Relaxed structures from a DFT study of Mn on Ta's site at the 1/2⟨111⟩ screw dislocation in Ta (Im-3m)

They can include metastable forms and reference structures, such as a clean host or a free molecule. Learned potentials proposed many of the starting structures, and made any amorphous part.

The defect in the dipole's cell (MnTa404), relaxed in PBEsol with the first 222 atoms held:
405
Lattice="20.1175 -20.9409 1.3583 20.1175 20.9409 -1.3583 0 0 8.5265" pbc="T T T"
Ta 20.804 17.443 -1.094
Ta 27.516 10.471 -0.531
Ta 15.443 8.143 -0.408
Ta 23.479 8.151 -0.363
Ta 15.443 12.799 -0.393
Ta 23.48 12.792 -0.355
Ta 19.458 5.823 -0.274
Ta 19.456 10.471 -0.34
Ta 23.482 3.508 -0.218
Ta 19.46 15.12 -0.248
Ta 19.476 1.164 -0.065
Ta 19.476 19.778 -0.01
Ta 10.098 3.543 0.249
Ta 4.705 -1.177 0.336
Ta 30.21 1.193 0.26
Ta 30.211 5.833 0.265
Ta 36.921 -1.159 0.41
Ta 11.452 -3.509 0.509
Ta 14.115 5.815 0.529
Ta 26.17 8.152 0.489
Ta 14.104 10.471 0.475
Ta 26.17 12.791 0.496
Ta 26.166 3.521 0.641
Ta 18.118 8.146 0.607
Ta 22.138 10.472 0.596
Ta 18.118 12.797 0.62
Ta 8.746 1.156 0.714
Ta 32.955 1.214 0.72
Ta 22.137 5.828 0.661
Ta 22.138 15.115 0.682
Ta 31.557 -5.825 0.795
Ta 18.129 3.491 0.756
Ta 18.13 17.451 0.797
Ta 7.401 -5.836 0.891
Ta 14.124 1.143 0.868
Ta 22.152 1.173 0.875
Ta 3.366 -3.504 1.169
Ta 35.57 -3.484 1.158
Ta 7.351 -1.213 1.179
Ta 31.56 -1.156 1.185
Ta 28.863 8.154 1.301
Ta 28.854 3.51 1.389
Ta 12.771 8.145 1.365
Ta 12.771 12.797 1.38
Ta 12.771 3.489 1.484
Ta 24.823 5.833 1.543
Ta 16.779 10.472 1.513
Ta 24.824 10.471 1.48
Ta 10.095 -5.832 1.634
Ta 30.208 -3.543 1.65
Ta 10.096 -1.192 1.639
Ta 16.785 5.818 1.579
Ta 20.797 8.15 1.568
Ta 20.796 12.794 1.581
Ta 16.786 15.125 1.607
Ta 24.825 15.109 1.56
Ta 20.803 3.499 1.711
Ta 20.804 17.443 1.748
Ta 16.803 1.158 1.829
Ta 24.821 1.179 1.782
Ta 34.231 -5.815 1.916
Ta 6.049 -3.521 2.023
Ta 31.567 3.509 1.977
Ta 12.84 -1.213 2.105
Ta 28.862 -1.151 2.151
Ta 11.442 5.825 2.249
Ta 2.035 -1.172 2.281
Ta 34.24 -1.143 2.297
Ta 27.516 10.471 2.311
Ta 27.517 5.838 2.362
Ta 15.443 8.143 2.435
Ta 15.443 12.799 2.449
Ta 23.479 8.151 2.48
Ta 19.456 10.471 2.502
Ta 23.48 12.792 2.488
Ta 11.444 1.152 2.59
Ta 27.466 1.213 2.636
Ta 15.453 3.483 2.594
Ta 23.482 3.508 2.624
Ta 19.458 5.823 2.568
Ta 19.46 15.12 2.594
Ta 8.746 -8.153 2.663
Ta 8.739 -3.509 2.764
Ta 19.476 1.164 2.777
Ta 19.476 19.778 2.833
Ta 32.885 -3.49 2.888
Ta 30.21 1.193 3.102
Ta 10.098 3.543 3.091
Ta 30.211 5.833 3.107
Ta 4.705 -1.177 3.178
Ta 36.921 -1.159 3.252
Ta 26.17 8.152 3.331
Ta 14.104 10.471 3.317
Ta 26.17 12.791 3.339
Ta 11.452 -3.509 3.352
Ta 14.115 5.815 3.371
Ta 18.118 8.146 3.449
Ta 22.138 10.472 3.438
Ta 26.166 3.521 3.483
Ta 22.137 5.828 3.503
Ta 18.118 12.796 3.462
Ta 22.138 15.115 3.524
Ta 31.557 -5.825 3.637
Ta 8.746 1.156 3.556
Ta 32.955 1.214 3.562
Ta 18.129 3.491 3.598
Ta 18.13 17.451 3.639
Ta 7.401 -5.836 3.733
Ta 14.124 1.143 3.71
Ta 22.152 1.173 3.717
Ta 3.366 -3.504 4.011
Ta 35.569 -3.484 4
Ta 7.351 -1.213 4.021
Ta 31.56 -1.156 4.027
Ta 28.863 8.154 4.143
Ta 28.854 3.51 4.232
Ta 12.771 8.145 4.207
Ta 12.771 12.797 4.222
Ta 12.771 3.489 4.326
Ta 24.824 10.471 4.322
Ta 16.785 5.818 4.422
Ta 24.823 5.833 4.386
Ta 20.797 8.15 4.41
Ta 16.779 10.472 4.355
Ta 20.796 12.794 4.423
Ta 16.786 15.125 4.449
Ta 24.825 15.109 4.402
Ta 10.095 -5.832 4.476
Ta 30.208 -3.543 4.492
Ta 10.096 -1.192 4.481
Ta 24.821 1.179 4.624
Ta 20.803 3.499 4.553
Ta 20.804 17.443 4.59
Ta 16.803 1.158 4.671
Ta 34.231 -5.815 4.759
Ta 31.567 3.509 4.819
Ta 6.049 -3.521 4.865
Ta 12.84 -1.213 4.947
Ta 28.862 -1.152 4.993
Ta 2.035 -1.172 5.123
Ta 34.24 -1.143 5.139
Ta 11.441 5.825 5.091
Ta 27.517 5.837 5.204
Ta 27.516 10.471 5.153
Ta 15.443 8.143 5.277
Ta 23.479 8.151 5.322
Ta 19.456 10.471 5.344
Ta 15.443 12.799 5.292
Ta 23.48 12.792 5.33
Ta 11.444 1.152 5.432
Ta 15.453 3.483 5.436
Ta 19.458 5.823 5.41
Ta 19.46 15.12 5.436
Ta 8.746 -8.153 5.505
Ta 27.466 1.213 5.478
Ta 23.482 3.508 5.466
Ta 8.739 -3.509 5.606
Ta 19.476 1.164 5.619
Ta 32.885 -3.489 5.73
Ta 19.476 19.778 5.675
Ta 30.21 1.193 5.944
Ta 10.098 3.543 5.934
Ta 30.211 5.833 5.949
Ta 4.705 -1.177 6.02
Ta 36.921 -1.159 6.094
Ta 11.452 -3.509 6.194
Ta 14.115 5.815 6.213
Ta 26.17 8.152 6.173
Ta 14.104 10.471 6.159
Ta 26.17 12.791 6.181
Ta 26.166 3.521 6.325
Ta 22.137 5.828 6.345
Ta 18.118 8.146 6.291
Ta 22.138 10.472 6.28
Ta 18.118 12.796 6.304
Ta 8.746 1.156 6.398
Ta 32.955 1.214 6.405
Ta 18.129 3.491 6.441
Ta 22.138 15.115 6.365
Ta 31.557 -5.825 6.479
Ta 18.13 17.451 6.481
Ta 7.401 -5.836 6.575
Ta 14.124 1.143 6.553
Ta 22.152 1.173 6.559
Ta 35.569 -3.484 6.842
Ta 3.366 -3.504 6.854
Ta 7.351 -1.213 6.863
Ta 31.56 -1.156 6.869
Ta 12.771 8.145 7.049
Ta 28.863 8.154 6.985
Ta 28.854 3.51 7.073
Ta 12.771 12.797 7.063
Ta 12.771 3.489 7.168
Ta 24.823 5.833 7.227
Ta 16.779 10.472 7.197
Ta 24.824 10.471 7.163
Ta 24.825 15.109 7.244
Ta 10.095 -5.832 7.318
Ta 30.208 -3.543 7.334
Ta 10.096 -1.192 7.323
Ta 16.785 5.818 7.263
Ta 20.797 8.15 7.252
Ta 20.796 12.794 7.264
Ta 16.786 15.125 7.291
Ta 20.803 3.499 7.395
Ta 16.803 1.158 7.513
Ta 24.821 1.179 7.466
Ta 34.231 -5.815 7.6
Ta 6.049 -3.521 7.707
Ta 31.567 3.509 7.661
Ta 12.839 -1.213 7.789
Ta 28.862 -1.152 7.835
Ta 11.442 5.825 7.933
Ta 2.035 -1.172 7.965
Ta 34.24 -1.143 7.981
Ta 27.517 5.838 8.046
Ta 8.746 -8.153 8.347
Ta 11.444 1.152 8.274
Ta 27.466 1.213 8.32
Ta 15.453 3.483 8.277
Ta 8.739 -3.509 8.448
Ta 32.885 -3.489 8.572
Ta 11.428 10.471 -0.603
Ta 34.258 3.523 -0.125
Ta 6.071 5.819 -0.012
Ta 15.486 -1.182 0.115
Ta 10.092 8.146 0.262
Ta 27.534 -3.49 0.416
Ta 27.529 -8.145 0.531
Ta 11.444 -8.153 0.6
Ta 4.732 3.493 0.745
Ta 18.155 -1.174 1.023
Ta 26.18 -1.145 1.032
Ta 32.909 5.839 1.009
Ta 22.175 -3.494 1.146
Ta 8.745 5.827 1.105
Ta 18.17 -15.107 1.208
Ta 18.171 -5.834 1.229
Ta 22.177 -12.779 1.29
Ta 18.187 -10.471 1.313
Ta 22.178 -8.162 1.302
Ta 14.142 -3.522 1.257
Ta 14.139 -12.787 1.408
Ta 26.196 -10.471 1.416
Ta 14.139 -8.153 1.416
Ta 26.187 -5.818 1.375
Ta 3.384 1.163 1.49
Ta 10.098 -10.47 1.63
Ta 30.209 -8.145 1.635
Ta 35.602 1.18 1.562
Ta 20.829 -19.772 1.909
Ta 7.419 3.493 1.854
Ta 20.829 -1.168 1.965
Ta 16.823 -17.434 2.082
Ta 20.848 -15.106 2.146
Ta 16.824 -3.509 2.112
Ta 31.564 8.156 2.08
Ta 20.849 -5.836 2.172
Ta 24.849 -3.491 2.151
Ta 11.428 10.471 2.24
Ta 16.835 -12.78 2.254
Ta 24.848 -12.794 2.294
Ta 20.848 -10.47 2.312
Ta 16.836 -8.162 2.263
Ta 24.847 -8.148 2.309
Ta 12.799 -10.47 2.434
Ta 12.792 -5.839 2.38
Ta 6.064 1.146 2.445
Ta 28.874 -10.47 2.496
Ta 28.86 -5.826 2.494
Ta 38.273 1.177 2.459
Ta 34.26 3.525 2.717
Ta 6.066 5.822 2.827
Ta 23.502 -1.161 2.913
Ta 19.502 -17.43 2.991
Ta 19.503 -3.51 3.028
Ta 15.486 -1.181 2.958
Ta 23.507 -15.101 3.149
Ta 19.506 -12.798 3.144
Ta 10.09 8.146 3.105
Ta 15.49 -15.101 3.179
Ta 23.531 -10.47 3.213
Ta 19.506 -8.143 3.156
Ta 15.491 -5.84 3.196
Ta 23.508 -5.84 3.176
Ta 15.508 -10.47 3.276
Ta 27.532 -3.491 3.258
Ta 27.524 -12.791 3.36
Ta 11.447 -8.155 3.442
Ta 27.524 -8.149 3.375
Ta 4.733 3.492 3.586
Ta 32.909 5.84 3.85
Ta 22.174 -17.438 3.946
Ta 18.156 -1.177 3.865
Ta 26.181 -1.144 3.873
Ta 8.744 5.828 3.946
Ta 22.176 -3.502 3.987
Ta 18.174 -15.102 4.059
Ta 18.175 -5.839 4.079
Ta 14.144 -3.524 4.099
Ta 14.146 -12.786 4.247
Ta 22.141 -12.71 4.153
Ta 18.268 -10.47 4.177
Ta 22.14 -8.231 4.166
Ta 26.182 -5.822 4.214
Ta 26.187 -10.471 4.267
Ta 14.146 -8.155 4.255
Ta 3.383 1.164 4.332
Ta 35.602 1.18 4.403
Ta 10.096 -10.47 4.472
Ta 30.207 -8.146 4.477
Ta 7.418 3.494 4.696
Ta 20.83 -19.771 4.751
Ta 20.83 -1.17 4.806
Ta 16.827 -17.429 4.926
Ta 31.564 8.155 4.921
Ta 20.847 -15.093 4.988
Ta 20.848 -5.848 5.014
Ta 16.828 -3.514 4.956
Ta 24.85 -3.49 4.993
Ta 16.848 -12.779 5.096
Ta 24.842 -12.786 5.135
Mn 20.842 -10.47 5.083
Ta 16.848 -8.163 5.104
Ta 11.428 10.471 5.082
Ta 24.842 -8.156 5.15
Ta 12.793 -5.839 5.221
Ta 12.797 -10.47 5.276
Ta 28.867 -10.47 5.339
Ta 28.859 -5.827 5.335
Ta 6.065 1.146 5.287
Ta 38.272 1.177 5.3
Ta 34.261 3.524 5.559
Ta 6.065 5.822 5.67
Ta 19.503 -17.429 5.833
Ta 15.486 -1.181 5.8
Ta 23.5 -1.162 5.755
Ta 19.504 -3.511 5.87
Ta 10.091 8.147 5.946
Ta 15.49 -15.101 6.021
Ta 23.513 -15.111 5.977
Ta 19.561 -12.704 5.972
Ta 23.43 -10.471 6.037
Ta 19.56 -8.237 5.984
Ta 15.492 -5.84 6.038
Ta 23.514 -5.83 6.004
Ta 15.494 -10.47 6.105
Ta 27.532 -3.492 6.1
Ta 27.524 -12.792 6.203
Ta 27.524 -8.149 6.217
Ta 11.447 -8.154 6.284
Ta 4.735 3.487 6.43
Ta 18.155 -1.177 6.707
Ta 26.181 -1.145 6.716
Ta 32.909 5.839 6.691
Ta 22.174 -17.438 6.788
Ta 22.175 -3.502 6.829
Ta 8.745 5.828 6.787
Ta 18.181 -15.09 6.887
Ta 18.182 -5.851 6.909
Ta 14.144 -3.523 6.941
Ta 22.191 -12.8 6.979
Ta 18.16 -10.471 7.005
Ta 22.191 -8.141 6.992
Ta 14.146 -12.785 7.09
Ta 26.176 -10.471 7.095
Ta 14.145 -8.156 7.097
Ta 26.181 -5.821 7.057
Ta 3.384 1.162 7.174
Ta 35.603 1.181 7.245
Ta 10.097 -10.47 7.314
Ta 30.208 -8.146 7.319
Ta 7.42 3.492 7.538
Ta 20.829 -19.773 7.591
Ta 20.829 -1.168 7.647
Ta 16.827 -17.427 7.768
Ta 20.841 -15.103 7.83
Ta 16.828 -3.516 7.797
Ta 24.852 -3.484 7.837
Ta 31.561 8.154 7.764
Ta 16.838 -12.787 7.938
Ta 20.846 -10.47 7.852
Ta 16.84 -8.155 7.947
Ta 20.843 -5.838 7.856
Ta 24.852 -12.789 7.976
Ta 24.852 -8.152 7.992
Ta 12.79 -10.47 8.12
Ta 12.793 -5.839 8.062
Ta 6.064 1.146 8.13
Ta 38.272 1.174 8.143
Ta 28.867 -10.47 8.181
Ta 28.861 -5.828 8.176
Ta 23.501 -1.16 8.597
Ta 19.501 -17.436 8.672
Ta 19.503 -3.504 8.709
Ta 23.516 -15.119 8.828
Ta 19.518 -12.776 8.836
Ta 19.518 -8.166 8.848
Ta 15.484 -15.105 8.861
Ta 23.507 -10.471 8.903
Ta 15.485 -5.836 8.878
Ta 23.517 -5.823 8.855
Ta 27.53 -12.796 9.043
Ta 15.488 -10.47 8.956
Ta 22.173 -17.446 9.631

The defect in the perfect supercell (MnTa215), relaxed in PBEsol with the first 36 atoms held:
216
Lattice="21.4369 0 -0.9474 12.0583 20.8855 0 0 0 8.5265" pbc="T T T"
Ta 8.039 9.283 0
Ta 12.058 11.603 0
Ta 24.117 13.924 0
Ta 20.097 16.244 0
Ta 10.719 9.283 0.947
Ta 6.699 11.603 0.947
Ta 18.757 13.924 0.947
Ta 22.777 16.244 0.947
Ta 9.379 6.962 1.895
Ta 9.379 11.603 1.895
Ta 21.437 13.924 1.895
Ta 21.437 18.565 1.895
Ta 8.039 9.283 2.842
Ta 12.058 11.603 2.842
Ta 24.117 13.924 2.842
Ta 20.097 16.244 2.842
Ta 10.719 9.283 3.79
Ta 6.699 11.603 3.79
Ta 18.757 13.924 3.79
Ta 22.777 16.244 3.79
Ta 9.379 6.962 4.737
Ta 9.379 11.603 4.737
Ta 21.437 13.924 4.737
Ta 21.437 18.565 4.737
Ta 8.039 9.283 5.684
Ta 12.058 11.603 5.684
Ta 24.117 13.924 5.684
Ta 20.097 16.244 5.684
Ta 10.719 9.283 6.632
Ta 6.699 11.603 6.632
Ta 18.757 13.924 6.632
Ta 22.777 16.244 6.632
Ta 9.379 6.962 7.579
Ta 9.379 11.603 7.579
Ta 21.437 13.924 7.579
Ta 21.437 18.565 7.579
Ta 21.389 0.084 -0.917
Ta 25.449 6.955 -0.946
Ta 8.036 0.001 -0.001
Ta 16.099 0.012 0.001
Ta 4.006 2.32 -0.002
Ta 12.065 2.321 0.003
Mn 20.097 2.319 0
Ta 8.036 4.641 0
Ta 16.099 4.63 0.001
Ta 24.095 4.629 -0.001
Ta 20.098 6.936 0
Ta 12.063 6.96 0
Ta 16.081 9.276 -0.003
Ta 24.113 9.275 0.003
Ta 20.098 11.598 0
Ta 16.077 13.924 0
Ta 12.057 16.255 0.001
Ta 28.14 16.252 -0.003
Ta 16.07 18.571 0.002
Ta 24.121 18.567 0
Ta 32.156 18.591 0
Ta 2.659 0.012 0.947
Ta 10.722 0 0.948
Ta 18.806 0.087 0.916
Ta 6.693 2.321 0.945
Ta 14.752 2.321 0.949
Ta 22.682 2.32 0.918
Ta 10.722 4.641 0.948
Ta 18.806 4.558 0.916
Ta 22.77 6.949 0.948
Ta 6.695 6.96 0.947
Ta 14.746 6.955 0.946
Ta 18.759 9.272 0.946
Ta 14.738 11.603 0.947
Ta 22.776 11.599 0.948
Ta 10.718 13.93 0.947
Ta 26.797 13.925 0.946
Ta 30.817 16.256 0.946
Ta 18.753 18.567 0.947
Ta 26.804 18.572 0.946
Ta 14.734 16.251 0.95
Ta 5.35 0.005 1.893
Ta 13.408 0.006 1.897
Ta 9.379 2.32 1.895
Ta 17.411 2.319 1.911
Ta 5.349 4.636 1.893
Ta 13.408 4.637 1.897
Ta 21.439 4.645 1.907
Ta 17.431 6.94 1.881
Ta 25.447 6.955 1.896
Ta 5.356 9.279 1.896
Ta 13.401 9.28 1.893
Ta 21.436 9.271 1.896
Ta 17.418 11.6 1.894
Ta 25.455 11.601 1.896
Ta 13.396 13.928 1.896
Ta 17.414 16.249 1.896
Ta 25.46 16.247 1.893
Ta 13.391 18.577 1.895
Ta 29.489 18.588 1.881
Ta 8.036 0.002 2.841
Ta 16.091 0.004 2.842
Ta 3.994 2.32 2.828
Ta 12.059 2.321 2.847
Ta 20.097 2.32 2.772
Ta 8.036 4.639 2.841
Ta 16.091 4.637 2.842
Ta 24.106 4.63 2.841
Ta 20.095 6.948 2.841
Ta 12.062 6.96 2.841
Ta 16.082 9.275 2.839
Ta 24.116 9.281 2.847
Ta 20.097 11.6 2.841
Ta 8.039 13.928 2.841
Ta 16.076 13.925 2.842
Ta 12.057 16.256 2.844
Ta 28.141 16.253 2.839
Ta 16.07 18.571 2.844
Ta 24.12 18.567 2.84
Ta 32.152 18.579 2.843
Ta 12.06 20.88 2.857
Ta 2.67 0.011 3.788
Ta 10.719 0 3.79
Ta 18.766 0.017 3.781
Ta 6.69 2.321 3.786
Ta 14.743 2.32 3.799
Ta 22.758 2.32 3.78
Ta 10.719 4.641 3.791
Ta 18.767 4.626 3.78
Ta 6.696 6.96 3.789
Ta 14.741 6.959 3.786
Ta 22.773 6.957 3.798
Ta 18.759 9.279 3.785
Ta 14.739 11.602 3.788
Ta 22.776 11.601 3.791
Ta 10.718 13.928 3.789
Ta 26.798 13.927 3.788
Ta 14.737 16.246 3.795
Ta 30.816 16.249 3.786
Ta 18.755 18.567 3.788
Ta 26.799 18.568 3.786
Ta 5.356 0.001 4.734
Ta 13.401 0.001 4.74
Ta 21.428 0.017 4.747
Ta 9.379 2.321 4.737
Ta 17.436 2.321 4.746
Ta 5.356 4.64 4.734
Ta 13.402 4.64 4.74
Ta 21.428 4.624 4.745
Ta 17.421 6.957 4.728
Ta 5.358 9.281 4.738
Ta 13.399 9.281 4.736
Ta 21.438 9.278 4.741
Ta 17.419 11.601 4.736
Ta 25.455 11.601 4.738
Ta 13.397 13.925 4.738
Ta 17.417 16.246 4.738
Ta 25.458 16.246 4.736
Ta 13.395 18.57 4.745
Ta 29.48 18.57 4.728
Ta 8.039 0.001 5.684
Ta 16.088 0.011 5.686
Ta 4.015 2.321 5.675
Ta 12.068 2.32 5.688
Ta 8.039 4.641 5.684
Ta 16.088 4.631 5.685
Ta 24.103 4.637 5.685
Ta 20.102 6.948 5.684
Ta 4.016 6.959 5.688
Ta 12.061 6.96 5.686
Ta 16.079 9.281 5.679
Ta 24.112 9.275 5.688
Ta 20.098 11.599 5.685
Ta 8.04 13.926 5.683
Ta 16.076 13.925 5.686
Ta 12.057 16.248 5.689
Ta 28.137 16.246 5.679
Ta 16.075 18.567 5.688
Ta 24.12 18.567 5.685
Ta 32.158 18.58 5.685
Ta 20.097 2.321 5.754
Ta 2.667 0.004 6.631
Ta 10.721 0.002 6.633
Ta 6.698 2.321 6.627
Ta 14.764 2.321 6.645
Ta 10.722 4.64 6.633
Ta 18.756 4.647 6.616
Ta 22.765 6.939 6.646
Ta 6.696 6.96 6.633
Ta 14.747 6.956 6.63
Ta 18.759 9.271 6.63
Ta 14.739 11.602 6.631
Ta 22.777 11.599 6.633
Ta 10.719 13.927 6.633
Ta 26.798 13.926 6.63
Ta 14.733 16.252 6.635
Ta 30.817 16.256 6.63
Ta 18.754 18.567 6.633
Ta 26.806 18.572 6.63
Ta 30.814 20.883 6.619
Ta 5.35 0.005 7.577
Ta 13.409 0.005 7.581
Ta 1.346 2.322 7.562
Ta 9.379 2.321 7.579
Ta 17.513 2.321 7.608
Ta 5.35 4.636 7.577
Ta 13.408 4.637 7.581
Ta 21.388 4.555 7.61
Ta 17.425 6.951 7.579
Ta 5.356 9.28 7.581
Ta 13.402 9.278 7.578
Ta 21.436 9.271 7.58
Ta 17.419 11.599 7.578
Ta 25.456 11.602 7.58
Ta 13.397 13.927 7.58
Ta 17.414 16.247 7.581
Ta 25.46 16.248 7.578
Ta 13.385 18.588 7.593
Ta 29.483 18.578 7.579
Ta 8.04 13.928 8.525
